Relaxed structures from a DFT study of the aqueous cleavage of the Si-O bond of Si(C3H7)(OH)2-OSiH3 (a cluster model of a low-k film or a silane's monolayer) by HF2⁻; 3 further explicit waters

They can include metastable forms and fragments. Learned potentials proposed many of the starting structures.

The reactants' complex (3 C, 2 F, 19 H, 6 O and 2 Si atoms, charge -1, singlet), relaxed in B3LYP-D4 in a continuum of water:
32
pbc="F F F"
C -0.719 -1.605 4.307
C -0.452 -1.441 2.811
C -0.955 -0.099 2.252
Si -0.614 0.177 0.457
O -1.288 -1.033 -0.415
O -1.171 1.659 0.033
O 1.026 0.134 0.165
Si 2.405 0.858 0.721
F -0.635 2.606 -2.349
F -1.831 1.406 -3.899
O 1.933 1.849 -2.933
O -1.107 -1.049 -3.13
O 1.598 -0.933 -2.458
H -0.35 -2.574 4.681
H -0.221 -0.808 4.886
H -1.799 -1.547 4.525
H -0.927 -2.271 2.26
H 0.632 -1.537 2.622
H -2.043 -0.002 2.418
H -0.493 0.737 2.809
H -1.247 -1.038 -1.404
H -0.963 2.026 -0.866
H 2.296 2.333 0.612
H 2.628 0.489 2.14
H 3.53 0.371 -0.107
H -1.278 1.986 -3.178
H 1.877 0.875 -2.829
H 1.032 2.161 -2.702
H -1.428 -0.191 -3.496
H -1.576 -1.745 -3.615
H 1.451 -0.742 -1.511
H 0.688 -1.052 -2.808

The products' complex (3 C, 2 F, 19 H, 6 O and 2 Si atoms, charge -1, singlet), relaxed in B3LYP-D4 in a continuum of water:
32
pbc="F F F"
C -1.93 -2.214 -1.537
C -0.723 -2.985 -1.002
C -0.5 -2.836 0.517
Si 0.045 -1.169 1.1
O -1.168 -0.089 1.051
O 1.399 -0.63 0.351
O 1.108 1.149 -1.596
Si -0.023 1.168 -2.799
F 0.528 -1.343 2.646
F 1.357 3.071 -0.043
O -0.73 2.521 1.357
O 0.87 2.04 3.659
O 2.763 1.547 1.637
H -1.819 -1.128 -1.393
H -2.855 -2.521 -1.02
H -2.069 -2.394 -2.615
H -0.85 -4.056 -1.235
H 0.187 -2.666 -1.541
H -1.416 -3.12 1.066
H 0.281 -3.543 0.849
H -1.003 0.891 1.156
H 1.293 -0.029 -0.438
H 0.293 2.213 -3.807
H 0.004 -0.166 -3.44
H -1.382 1.434 -2.26
H 1.215 1.976 -0.998
H -1.467 3.105 1.128
H 0.046 2.803 0.787
H 1.621 1.832 3.058
H 0.161 2.274 3.028
H 2.447 0.681 1.311
H 2.316 2.183 1.024

An intermediate (3 C, 2 F, 19 H, 6 O and 2 Si atoms, charge -1, singlet), relaxed in B3LYP-D4 in a continuum of water:
32
pbc="F F F"
C -2.546 -0.525 3.029
C -1.67 -0.736 1.793
C -0.305 -0.029 1.889
Si 0.788 -0.323 0.393
O 0.313 1.271 -0.455
O 0.173 -1.075 -0.99
O 2.361 0.251 0.437
Si 3.779 -0.386 0.973
F -1.93 1.931 -0.855
F 1.323 -1.895 0.972
O 1.481 1.454 -2.953
O -0.654 0.517 -4.529
O -2.144 -0.407 -2.317
H -3.517 -1.04 2.932
H -2.05 -0.909 3.936
H -2.749 0.547 3.191
H -2.21 -0.378 0.899
H -1.516 -1.818 1.635
H -0.465 1.052 2.04
H 0.229 -0.395 2.784
H -0.921 1.622 -0.659
H 0.252 -2.038 -0.944
H 3.706 -0.776 2.403
H 4.808 0.673 0.828
H 4.199 -1.56 0.169
H 0.729 2.025 -0.011
H 2.217 0.824 -2.956
H 1.081 1.366 -2.054
H -1.24 0.173 -3.818
H 0.128 0.852 -4.037
H -1.333 -0.717 -1.847
H -2.318 0.45 -1.879
